Relaxed crystal structures

Nb2O2F3 (C2/c), relaxed in r2SCAN:
{"group": "C2/c", "cell": {"a": 12.983, "b": 5.188, "c": 5.721, "beta": 110.3}, "sites": [["Nb", "8f", 0.1599, 0.2453, 0.3134], ["O", "8f", 0.2008, 0.0409, 0.6402], ["F", "4e", 0, 0.1087, 0.25], ["F", "8f", 0.103, 0.4501, 0.9707]]}

Nb2OF5 (I4/mmm), relaxed in r2SCAN:
{"group": "I4/mmm", "cell": {"a": 5.825, "c": 7.98}, "sites": [["Nb", "4e", 0, 0, 0.2352], ["O", "2a", 0, 0, 0], ["F", "2b", 0, 0, 0.5], ["F", "8f", 0.25, 0.25, 0.25]]}
